Relaxed structures: Im-3m Cr(100) on C2/m Al2O3(100)

2 cells of Cr(100) on 1 of Al2O3(100), with [010] along [010]; the film is strained by −1.6% and −5.0% in the plane and +3.6% along its normal. The learned potential PET-MAD placed the film on the substrate, for up to three pairs of terminations. DFT then relaxed up to 6 Å on each side of the interface, with the rest of the substrate held and the rest of the film rigid, and the same atoms of each slab alone.

The interface (Al16Cr16O24), relaxed in r2SCAN+rVV10:
56
Lattice="2.9028 0 0 0 5.6097 0 0 0 48" pbc="T T F"
O 1.452 1.139 7.122
O 1.451 4.311 7.147
Al 0 5.534 7.381
Al 1.452 2.719 7.961
O 0.001 2.703 8.976
O 0.001 5.559 9.2
Al 1.452 5.522 10.166
Al 0.001 2.798 10.858
O 1.452 3.965 10.95
O 1.452 1.454 11.056
O 0 2.636 12.804
O 0 0.106 12.932
Al 1.451 1.284 12.974
Al 0 4.162 13.742
O 1.451 4.113 14.723
O 1.451 1.406 14.832
Al 0 1.357 15.814
Al 1.451 4.235 16.582
O 0 5.413 16.624
O 0 2.883 16.752
O 1.451 4.061 18.505
O 1.451 1.531 18.634
Al 0 2.709 18.675
Al 1.451 5.587 19.444
O 0 5.538 20.425
O 0 2.831 20.534
Al 1.451 2.782 21.516
Al 0 0.05 22.284
O 1.451 1.228 22.326
O 1.451 4.308 22.454
O 2.903 5.482 24.217
O 2.903 2.947 24.334
Al 1.451 4.124 24.376
Al 2.903 1.4 25.161
O 1.451 1.374 26.147
O 1.451 4.23 26.24
Al 0 4.208 27.214
Al 1.451 1.395 28.036
O 0 0.14 28.081
O 0 2.655 28.061
Cr 0 2.822 30.157
Cr 0 5.587 30.164
Cr 1.451 1.4 31.534
Cr 1.451 4.204 31.597
Cr 0 0 33.077
Cr 0 2.8 33.076
Cr 1.452 1.4 34.551
Cr 1.452 4.205 34.564
Cr 0 2.802 36.032
Cr 0 5.607 36.032
Cr 1.451 1.4 37.56
Cr 1.451 4.205 37.56
Cr 0 2.802 39.089
Cr 0 5.607 39.089
Cr 1.451 1.4 40.618
Cr 1.451 4.205 40.618

The strained slab of Im-3m Cr(100) alone (Cr16), relaxed in r2SCAN+rVV10:
16
Lattice="2.9028 0 0 0 5.6097 0 0 0 24" pbc="T T F"
Cr 0.009 2.797 6.754
Cr 0.009 5.602 6.754
Cr 1.46 1.395 8.261
Cr 1.46 4.199 8.261
Cr 0.009 2.797 9.777
Cr 0.009 5.602 9.777
Cr 1.46 1.395 11.272
Cr 1.46 4.199 11.272
Cr 0.009 2.797 12.764
Cr 0.009 5.602 12.764
Cr 1.46 1.395 14.293
Cr 1.46 4.199 14.293
Cr 0.009 2.797 15.822
Cr 0.009 5.602 15.822
Cr 1.46 1.395 17.35
Cr 1.46 4.199 17.35
